Relaxed surfaces of RhTe (P63/mmc)

Miller indices refer to the conventional cell with roughly a = 4.0 Å, c = 5.7 Å. A slab's termination, or an adsorbate's site, needn't be the most stable one. Unless it was free, the lattice is the bulk crystal's, which may come from another functional.

A (10-11) slab (20 Rh and 20 Te atoms), relaxed in r2SCAN with the first 18 atoms held:
40
Lattice="4.0208 0 0 0 13.3729 0 0 0 29.2033" pbc="T T F"
Rh 2.01 0.623 11.629
Rh 0 7.31 11.629
Te 2.01 5.487 11.877
Te 0 12.173 11.877
Rh 2.01 3.06 13.115
Rh 0 9.746 13.115
Te 2.01 0.633 14.354
Te 0 7.319 14.354
Rh 2.01 5.496 14.602
Rh 0 12.183 14.602
Te 0 3.674 14.849
Te 2.01 10.36 14.849
Rh 0 1.246 16.088
Rh 2.01 7.933 16.088
Te 2.01 5.506 17.327
Te 0 12.192 17.327
Rh 0 3.683 17.574
Rh 2.01 10.369 17.574
Te 2.01 0.807 7.994
Te 2.01 4.232 8.376
Te 0 10.792 8.42
Rh 0 2.514 8.785
Te 0 7.331 8.859
Rh 2.01 9.044 8.95
Rh 0 13.236 9.404
Rh 0 4.929 10.137
Rh 2.01 11.454 10.347
Te 0 2.462 11.352
Te 2.01 9.096 11.482
Te 2.01 1.897 17.722
Te 0 8.531 17.851
Rh 2.01 12.912 18.857
Rh 0 6.064 19.066
Rh 0 11.13 19.799
Rh 2.01 1.949 20.253
Te 0 3.662 20.344
Rh 0 8.478 20.418
Te 0 0.2 20.783
Te 2.01 6.76 20.827
Te 2.01 10.185 21.21

A (10-11) slab (10 Rh and 10 Te atoms), relaxed in r2SCAN with the first 8 atoms held:
20
Lattice="4.0208 0 0 2.0104 6.6865 0 0 0 27.9647" pbc="T T F"
Rh 4.021 1.246 11.877
Te 2.01 5.506 13.115
Rh 4.021 3.683 13.363
Te 2.01 1.86 13.611
Rh 4.021 6.12 14.849
Te 4.021 3.692 16.088
Rh 2.01 1.87 16.336
Te 4.021 0.047 16.583
Te 4.021 2.15 7.192
Te 2.01 5.388 7.558
Rh 2.01 0.396 7.746
Rh 2.01 2.996 8.913
Te 2.01 0.655 10.237
Rh 2.01 5.551 10.306
Te 4.021 3.673 10.583
Rh 2.01 4.354 17.824
Te 2.01 1.882 19.044
Rh 4.021 0.128 19.154
Te 4.021 5.151 19.676
Rh 4.021 2.727 20.265

A (20-21) slab (28 Rh and 28 Te atoms), relaxed in r2SCAN with the first 18 atoms held:
56
Lattice="4.0208 0 0 0 23.8714 0 0 0 25.9971" pbc="T T F"
Rh 2.01 1.714 11.333
Rh 0 13.65 11.333
Te 0 0.011 12.027
Te 2.01 11.946 12.027
Rh 2.01 4.444 12.166
Rh 0 16.38 12.166
Te 0 8.878 12.305
Te 2.01 20.813 12.305
Rh 2.01 7.174 12.999
Rh 0 19.11 12.999
Te 0 5.47 13.692
Te 2.01 17.406 13.692
Rh 2.01 9.904 13.831
Rh 0 21.84 13.831
Te 2.01 2.402 13.97
Te 0 14.338 13.97
Rh 0 0.698 14.664
Rh 2.01 12.634 14.664
Te 2.01 4.595 7.377
Te 0 16.241 7.485
Te 2.01 1.07 7.723
Rh 0 2.922 8.033
Rh 2.01 14.595 8.361
Te 0 12.907 8.644
Te 0 21.758 8.95
Rh 0 5.471 9.027
Te 2.01 9.746 8.971
Rh 2.01 17.313 9.036
Rh 0 0.517 9.355
Rh 0 8.14 9.826
Rh 2.01 20.123 9.795
Te 0 18.431 10.316
Te 2.01 6.492 10.369
Rh 0 10.873 10.51
Te 0 3.313 10.576
Rh 2.01 22.794 10.641
Te 2.01 15.338 10.755
Te 0 10.945 15.242
Rh 0 3.49 15.356
Te 2.01 22.971 15.421
Rh 2.01 15.41 15.487
Te 0 19.792 15.628
Te 2.01 7.853 15.682
Rh 0 6.161 16.202
Rh 2.01 18.144 16.171
Rh 2.01 1.895 16.642
Te 2.01 4.526 17.047
Rh 0 8.971 16.962
Te 0 16.538 17.026
Rh 2.01 20.813 16.971
Te 2.01 13.377 17.353
Rh 0 11.689 17.636
Rh 2.01 23.362 17.964
Te 0 1.342 18.274
Te 2.01 10.043 18.512
Te 0 21.689 18.62

A (11-20) slab (14 Rh and 14 Te atoms), relaxed in r2SCAN:
28
Lattice="5.7082 0 0 0 6.9642 0 0 0 26.4023" pbc="T T F"
Te 2.312 1.414 6.924
Te 5.166 5.519 6.924
Rh 0.521 3.227 7.626
Rh 3.376 3.706 7.626
Rh 0.758 0.24 8.684
Rh 3.612 6.693 8.684
Te 4.583 2.104 9.209
Te 1.729 4.829 9.209
Te 1.453 1.174 11.168
Te 4.307 5.76 11.168
Rh 0.012 3.433 11.266
Rh 2.866 3.501 11.266
Te 4.275 2.293 13.175
Te 1.421 4.64 13.175
Rh 2.848 6.949 13.175
Rh 5.702 6.949 13.175
Rh 2.831 3.433 15.085
Rh 5.685 3.501 15.085
Te 1.389 1.174 15.183
Te 4.243 5.76 15.183
Te 3.968 2.104 17.141
Te 1.113 4.829 17.141
Rh 2.085 0.24 17.667
Rh 4.939 6.693 17.667
Rh 2.321 3.227 18.725
Rh 5.175 3.706 18.725
Te 0.531 1.414 19.427
Te 3.385 5.519 19.427

A (10-10) slab (8 Rh and 8 Te atoms), relaxed in r2SCAN:
16
Lattice="4.0208 0 0 0 5.7082 0 0 0 27.1077" pbc="T T F"
Te 0 4.281 7.284
Rh 2.01 2.888 8.51
Rh 2.01 5.675 8.51
Te 0 1.427 9.457
Te 2.01 4.281 10.713
Rh 0 0 11.824
Rh 0 2.854 11.824
Te 2.01 1.427 12.968
Te 0 4.281 14.14
Rh 2.01 0 15.284
Rh 2.01 2.854 15.284
Te 0 1.427 16.395
Te 2.01 4.281 17.651
Rh 0 0.034 18.598
Rh 0 2.821 18.598
Te 2.01 1.427 19.823
